Relaxed structures: Nb4PdIn

Superlattices of Nb4PdIn and V4PdIn were built with (001) interfaces. Each has n planes of Nb and then n of V, and n was varied. Indices refer to the conventional cell of the ordered crystal (Cmmm). Each stands free: its atoms and lattice relaxed, so the two kinds of layer share one in-plane lattice. The two pure crystals are given unstrained, in the same structure.

Nb4PdIn (Cmmm), relaxed in PBEsol (Quantum ESPRESSO):
{"group": "Cmmm", "cell": {"a": 3.421, "b": 13.94, "c": 4.365}, "sites": [["In", "2c", 0, 0.5, 0.5], ["Nb", "4i", 0, 0.3333, 0], ["Nb", "4j", 0, 0.1701, 0.5], ["Pd", "2a", 0, 0, 0]]}

Nb2V2PdIn (Cmmm), 1 + 1 superlattice, relaxed in PBEsol (Quantum ESPRESSO):
{"group": "Cmmm", "cell": {"a": 3.372, "b": 13.687, "c": 4.149}, "sites": [["In", "2c", 0, 0.5, 0.5], ["Nb", "4j", 0, 0.17, 0.5], ["Pd", "2a", 0, 0, 0], ["V", "4i", 0, 0.3265, 0]]}

Nb2V2PdIn (Cmm2), 2 + 2 superlattice, relaxed in PBEsol (Quantum ESPRESSO):
{"group": "Cmm2", "cell": {"a": 3.323, "b": 13.618, "c": 8.441}, "sites": [["In", "2b", 0, 0.5, 0.2488], ["In", "2b", 0, 0.5, 0.755], ["Nb", "4e", 0, 0.1712, 0.238], ["Nb", "4e", 0, 0.3314, 0.509], ["Pd", "2a", 0, 0, 0.5031], ["Pd", "2a", 0, 0, 0], ["V", "4e", 0, 0.1757, 0.7615], ["V", "4e", 0, 0.3282, 0.988]]}

V4PdIn (Cmmm), relaxed in PBEsol (Quantum ESPRESSO):
{"group": "Cmmm", "cell": {"a": 3.142, "b": 13.057, "c": 4.21}, "sites": [["In", "2c", 0, 0.5, 0.5], ["Pd", "2a", 0, 0, 0], ["V", "4i", 0, 0.3259, 0], ["V", "4j", 0, 0.1779, 0.5]]}
